Relaxed surfaces of Ti3Tc2Tl (P4/mmm)

Miller indices refer to the conventional cell with roughly a = 3.2 Å, c = 9.4 Å. A slab's termination, or an adsorbate's site, needn't be the most stable one. Unless it was free, the lattice is the bulk crystal's, which may come from another functional.

A (001) slab (2 Tc, 3 Ti and 1 Tl atoms), relaxed in RPBE with the first 3 atoms held:
6
Lattice="3.2183 0 0 0 3.2183 0 0 0 22.579" pbc="T T F"
Tl 1.609 1.609 5.976
Ti 0 0 8.106
Tc 1.609 1.609 9.468
Ti 0 0 11.05
Tc 1.609 1.609 12.667
Ti 0 0 13.975

A (001) slab with Cl added as an adsorbate (1 Cl, 8 Tc, 12 Ti and 4 Tl atoms), relaxed in RPBE with the first 12 atoms held:
25
Lattice="6.4367 0 0 0 6.4367 0 0 0 22.579" pbc="T T F"
Tl 1.609 1.609 5.976
Tl 4.827 1.609 5.976
Tl 1.609 4.827 5.976
Tl 4.827 4.827 5.976
Ti 0 0 8.106
Ti 3.218 0 8.106
Ti 0 3.218 8.106
Ti 3.218 3.218 8.106
Tc 1.609 1.609 9.468
Tc 4.827 1.609 9.468
Tc 1.609 4.827 9.468
Tc 4.827 4.827 9.468
Ti 3.218 0.012 11.035
Ti 3.218 3.206 11.035
Ti 0 0.015 11.082
Ti 0 3.203 11.082
Tc 1.6 4.827 12.63
Tc 4.837 4.827 12.63
Tc 1.609 1.609 12.681
Tc 4.828 1.609 12.681
Ti 3.218 0.019 13.93
Ti 3.218 3.199 13.93
Ti 0 3.327 14.095
Ti 0 6.328 14.095
Cl 0 4.827 16.139

A (001) slab with Cl added as an adsorbate (1 Cl, 8 Tc, 12 Ti and 4 Tl atoms), relaxed in RPBE with the first 12 atoms held:
25
Lattice="6.4367 0 0 0 6.4367 0 0 0 22.579" pbc="T T F"
Tl 1.609 1.609 5.976
Tl 4.827 1.609 5.976
Tl 1.609 4.827 5.976
Tl 4.827 4.827 5.976
Ti 0 0 8.106
Ti 3.218 0 8.106
Ti 0 3.218 8.106
Ti 3.218 3.218 8.106
Tc 1.609 1.609 9.468
Tc 4.827 1.609 9.468
Tc 1.609 4.827 9.468
Tc 4.827 4.827 9.468
Ti 3.217 3.219 11.035
Ti 0 0 11.085
Ti 3.217 0.001 11.058
Ti -0.001 3.22 11.058
Tc 1.608 1.611 12.661
Tc 4.825 1.611 12.66
Tc 1.608 4.829 12.663
Tc 4.826 4.829 12.661
Ti 3.215 3.222 13.936
Ti 3.217 0.003 13.989
Ti 6.433 3.219 13.989
Ti 6.429 0.008 14.136
Cl 6.385 0.051 16.439

A (001) slab with OH added as an adsorbate (1 H, 1 O, 8 Tc, 12 Ti and 4 Tl atoms), relaxed in RPBE with the first 12 atoms held:
26
Lattice="6.4367 0 0 0 6.4367 0 0 0 22.579" pbc="T T F"
Tl 1.609 1.609 5.976
Tl 4.827 1.609 5.976
Tl 1.609 4.827 5.976
Tl 4.827 4.827 5.976
Ti 0 0 8.106
Ti 3.218 0 8.106
Ti 0 3.218 8.106
Ti 3.218 3.218 8.106
Tc 1.609 1.609 9.468
Tc 4.827 1.609 9.468
Tc 1.609 4.827 9.468
Tc 4.827 4.827 9.468
Ti 3.218 3.234 11.031
Ti 3.218 6.421 11.031
Ti 6.433 3.235 11.09
Ti 6.433 6.419 11.09
Tc 1.596 1.61 12.62
Tc 4.828 1.61 12.622
Tc 1.61 4.828 12.676
Tc 4.836 4.828 12.685
Ti 3.223 3.252 13.916
Ti 3.222 6.408 13.916
Ti 0.019 0.161 14.125
Ti 0.019 3.063 14.125
O 0.062 1.612 15.646
H 5.701 1.613 16.206

A (001) slab with OH added as an adsorbate (1 H, 1 O, 8 Tc, 12 Ti and 4 Tl atoms), relaxed in RPBE with the first 12 atoms held:
26
Lattice="6.4367 0 0 0 6.4367 0 0 0 22.579" pbc="T T F"
Tl 1.609 1.609 5.976
Tl 4.827 1.609 5.976
Tl 1.609 4.827 5.976
Tl 4.827 4.827 5.976
Ti 0 0 8.106
Ti 3.218 0 8.106
Ti 0 3.218 8.106
Ti 3.218 3.218 8.106
Tc 1.609 1.609 9.468
Tc 4.827 1.609 9.468
Tc 1.609 4.827 9.468
Tc 4.827 4.827 9.468
Ti 3.217 3.217 11.03
Ti 0.002 0.002 11.098
Ti 3.22 0 11.057
Ti 0 3.22 11.057
Tc 1.61 1.61 12.664
Tc 4.83 1.616 12.657
Tc 1.616 4.83 12.657
Tc 4.831 4.831 12.655
Ti 3.226 3.226 13.92
Ti 3.235 0.003 13.972
Ti 0.003 3.235 13.972
Ti 0.021 0.021 14.195
O 6.43 6.43 16.057
H 0.381 0.381 16.851
